Relaxed surfaces of Ni3AuN (Pm-3m)

Miller indices refer to the conventional cell with roughly a = 3.8 Å. A slab's termination, or an adsorbate's site, needn't be the most stable one. Unless it was free, the lattice is the bulk crystal's, which may come from another functional.

A (100) slab with NNi2 beyond the crystal's formula (Au3N4Ni11, net moment 4.9 μB), relaxed in r2SCAN:
18
Lattice="3.8005 0 0 0 3.8005 0 0 0 25.6216" pbc="T T F"
Ni 1.9 0 7.133
Ni 0 1.9 7.133
N 1.9 1.9 7.079
Au 0 0 9.02
Ni 1.9 1.9 8.992
Ni 1.9 0 10.906
Ni 0 1.9 10.906
N 1.9 1.9 10.914
Au 0 0 12.811
Ni 1.9 1.9 12.811
Ni 1.9 0 14.715
Ni 0 1.9 14.715
N 1.9 1.9 14.708
Au 0 0 16.601
Ni 1.9 1.9 16.629
Ni 1.9 0 18.489
Ni 0 1.9 18.489
N 1.9 1.9 18.543

A (100) slab with AuNNi beyond the crystal's formula (Au6N6Ni16, net moment 4.7 μB), relaxed in r2SCAN:
28
Lattice="3.8005 0 0 0 7.6011 0 0 0 25.6216" pbc="T T F"
Au 0 0 7.26
Ni 1.9 0 8.94
Ni 0 1.985 8.95
Ni 0 5.616 8.95
N 1.9 1.933 9.047
Ni 1.9 3.801 9.011
N 1.9 5.668 9.047
Au 0 0 10.88
Ni 1.9 1.877 10.894
Au 0 3.801 10.913
Ni 1.9 5.724 10.894
Ni 1.9 0 12.811
Ni 0 1.91 12.811
N 1.9 1.899 12.811
Ni 1.9 3.801 12.811
Ni 0 5.691 12.811
N 1.9 5.703 12.811
Au 0 0 14.742
Ni 1.9 1.877 14.728
Au 0 3.801 14.708
Ni 1.9 5.724 14.728
N 1.9 1.933 16.575
Ni 1.9 3.801 16.611
N 1.9 5.668 16.575
Ni 1.9 0 16.682
Ni 0 1.985 16.672
Ni 0 5.616 16.672
Au 0 0 18.361

A (100) slab with AuNi beyond the crystal's formula (Au4N3Ni10, net moment 1.1 μB), relaxed in r2SCAN:
17
Lattice="3.8005 0 0 0 3.8005 0 0 0 25.6216" pbc="T T F"
Au 0 0 7.066
Ni 1.9 1.9 7.202
Ni 1.9 0 9.008
Ni 0 1.9 9.008
N 1.9 1.9 9.021
Au 0 0 10.911
Ni 1.9 1.9 10.914
Ni 1.9 0 12.811
Ni 0 1.9 12.811
N 1.9 1.9 12.811
Au 0 0 14.71
Ni 1.9 1.9 14.708
Ni 1.9 0 16.613
Ni 0 1.9 16.613
N 1.9 1.9 16.601
Ni 1.9 1.9 18.42
Au 0 0 18.555
